Relaxed crystal structures

NiMnVO5 (C2/c), relaxed in r2SCAN+U:
{"group": "C2/c", "cell": {"a": 7.625, "b": 8.04, "c": 7.085, "beta": 119.54}, "sites": [["Mn", "4a", 0, 0, 0], ["Ni", "4d", 0.25, 0.25, 0.5], ["V", "4e", 0, 0.6071, 0.25], ["O", "4e", 0, 0.1005, 0.25], ["O", "8f", 0.7099, 0.02, 0.869], ["O", "8f", 0.9731, 0.2671, 0.9246]]}
